Relaxed structures: IBr3

Hydrostatic pressure was applied to IBr3. The atoms and the lattice relaxed at each pressure.

IBr3 (P-1), relaxed in HSE06+D3 (VASP):
{"group": "P-1", "cell": {"a": 5.818, "b": 6.413, "c": 8.886, "alpha": 71.58, "beta": 79.12, "gamma": 83.9}, "sites": [["Br", "2i", 0.1275, 0.7817, 0.8672], ["Br", "2i", 0.2138, 0.2309, 0.457], ["Br", "2i", 0.4526, 0.768, 0.2056], ["I", "2i", 0.1802, 0.5, 0.184]]}

IBr3 (P-1), relaxed in rev-vdW-DF2 (VASP):
{"group": "P-1", "cell": {"a": 5.638, "b": 6.052, "c": 8.701, "alpha": 71.66, "beta": 76.35, "gamma": 81.77}, "sites": [["Br", "2i", 0.1357, 0.8027, 0.8558], ["Br", "2i", 0.2156, 0.2155, 0.4732], ["Br", "2i", 0.4758, 0.7838, 0.2031], ["I", "2i", 0.1851, 0.5008, 0.1863]]}

IBr3 (P-1), at 1 GPa, relaxed in HSE06+D3 (VASP):
{"group": "P-1", "cell": {"a": 5.605, "b": 6.077, "c": 8.62, "alpha": 71.44, "beta": 77.24, "gamma": 82.42}, "sites": [["Br", "2i", 0.1353, 0.7972, 0.8571], ["Br", "2i", 0.2142, 0.2217, 0.4687], ["Br", "2i", 0.466, 0.7763, 0.2063], ["I", "2i", 0.1828, 0.5005, 0.1865]]}

IBr3 (P-1), at 1 GPa, relaxed in rev-vdW-DF2 (VASP):
{"group": "P-1", "cell": {"a": 5.533, "b": 5.89, "c": 8.575, "alpha": 71.58, "beta": 75.07, "gamma": 80.73}, "sites": [["Br", "2i", 0.1377, 0.8115, 0.8503], ["Br", "2i", 0.2148, 0.2113, 0.4778], ["Br", "2i", 0.4805, 0.7867, 0.2043], ["I", "2i", 0.1855, 0.5011, 0.1865]]}

IBr3 (P-1), at 1 GPa, relaxed in r2SCAN+D3(BJ) (VASP):
{"group": "P-1", "cell": {"a": 5.546, "b": 5.946, "c": 8.569, "alpha": 71.88, "beta": 75.81, "gamma": 80.9}, "sites": [["Br", "2i", 0.1354, 0.8051, 0.8533], ["Br", "2i", 0.2152, 0.2168, 0.472], ["Br", "2i", 0.4727, 0.782, 0.2049], ["I", "2i", 0.1842, 0.5011, 0.1859]]}

IBr3 (P-1), at 2 GPa, relaxed in HSE06+D3 (VASP):
{"group": "P-1", "cell": {"a": 5.501, "b": 5.909, "c": 8.488, "alpha": 71.54, "beta": 76.08, "gamma": 81.39}, "sites": [["Br", "2i", 0.138, 0.8054, 0.8517], ["Br", "2i", 0.214, 0.2177, 0.473], ["Br", "2i", 0.4717, 0.7797, 0.2066], ["I", "2i", 0.1838, 0.5008, 0.1868]]}

IBr3 (P-1), at 2 GPa, relaxed in rev-vdW-DF2 (VASP):
{"group": "P-1", "cell": {"a": 5.459, "b": 5.79, "c": 8.491, "alpha": 71.61, "beta": 74.18, "gamma": 80.01}, "sites": [["Br", "2i", 0.1386, 0.8168, 0.8471], ["Br", "2i", 0.2142, 0.209, 0.4801], ["Br", "2i", 0.4834, 0.7882, 0.205], ["I", "2i", 0.1857, 0.5012, 0.1861]]}

IBr3 (P-1), at 2 GPa, relaxed in r2SCAN+D3(BJ) (VASP):
{"group": "P-1", "cell": {"a": 5.467, "b": 5.839, "c": 8.475, "alpha": 71.91, "beta": 74.94, "gamma": 80.22}, "sites": [["Br", "2i", 0.1366, 0.8106, 0.8499], ["Br", "2i", 0.215, 0.2142, 0.4747], ["Br", "2i", 0.4761, 0.7837, 0.2057], ["I", "2i", 0.1845, 0.5013, 0.1859]]}

IBr3 (P-1), at 3 GPa, relaxed in HSE06+D3 (VASP):
{"group": "P-1", "cell": {"a": 5.424, "b": 5.799, "c": 8.395, "alpha": 71.66, "beta": 75.19, "gamma": 80.62}, "sites": [["Br", "2i", 0.1392, 0.811, 0.848], ["Br", "2i", 0.2137, 0.2153, 0.4753], ["Br", "2i", 0.4756, 0.7815, 0.2068], ["I", "2i", 0.1846, 0.5011, 0.1865]]}

IBr3 (P-1), at 3 GPa, relaxed in rev-vdW-DF2 (VASP):
{"group": "P-1", "cell": {"a": 5.402, "b": 5.713, "c": 8.424, "alpha": 71.66, "beta": 73.53, "gamma": 79.46}, "sites": [["Br", "2i", 0.1392, 0.8207, 0.8447], ["Br", "2i", 0.2135, 0.2075, 0.4815], ["Br", "2i", 0.4856, 0.789, 0.2055], ["I", "2i", 0.1858, 0.5013, 0.1855]]}

IBr3 (P-1), at 3 GPa, relaxed in r2SCAN+D3(BJ) (VASP):
{"group": "P-1", "cell": {"a": 5.407, "b": 5.76, "c": 8.402, "alpha": 71.96, "beta": 74.31, "gamma": 79.71}, "sites": [["Br", "2i", 0.1374, 0.8145, 0.8474], ["Br", "2i", 0.2146, 0.2125, 0.4764], ["Br", "2i", 0.4785, 0.7849, 0.2062], ["I", "2i", 0.1847, 0.5014, 0.1855]]}

IBr3 (P-1), at 4 GPa, relaxed in HSE06+D3 (VASP):
{"group": "P-1", "cell": {"a": 5.366, "b": 5.718, "c": 8.321, "alpha": 71.79, "beta": 74.57, "gamma": 80.06}, "sites": [["Br", "2i", 0.1399, 0.8151, 0.8453], ["Br", "2i", 0.2132, 0.2136, 0.4769], ["Br", "2i", 0.4785, 0.7829, 0.207], ["I", "2i", 0.1851, 0.5013, 0.1861]]}

IBr3 (P-1), at 4 GPa, relaxed in rev-vdW-DF2 (VASP):
{"group": "P-1", "cell": {"a": 5.354, "b": 5.652, "c": 8.367, "alpha": 71.71, "beta": 73.0, "gamma": 78.99}, "sites": [["Br", "2i", 0.1395, 0.8236, 0.8428], ["Br", "2i", 0.2129, 0.2063, 0.4825], ["Br", "2i", 0.4872, 0.7894, 0.2059], ["I", "2i", 0.1858, 0.5012, 0.1849]]}

IBr3 (P-1), at 4 GPa, relaxed in r2SCAN+D3(BJ) (VASP):
{"group": "P-1", "cell": {"a": 5.358, "b": 5.696, "c": 8.343, "alpha": 72.0, "beta": 73.78, "gamma": 79.28}, "sites": [["Br", "2i", 0.1378, 0.8177, 0.8454], ["Br", "2i", 0.2142, 0.2112, 0.4777], ["Br", "2i", 0.4805, 0.7858, 0.2066], ["I", "2i", 0.1849, 0.5015, 0.1852]]}
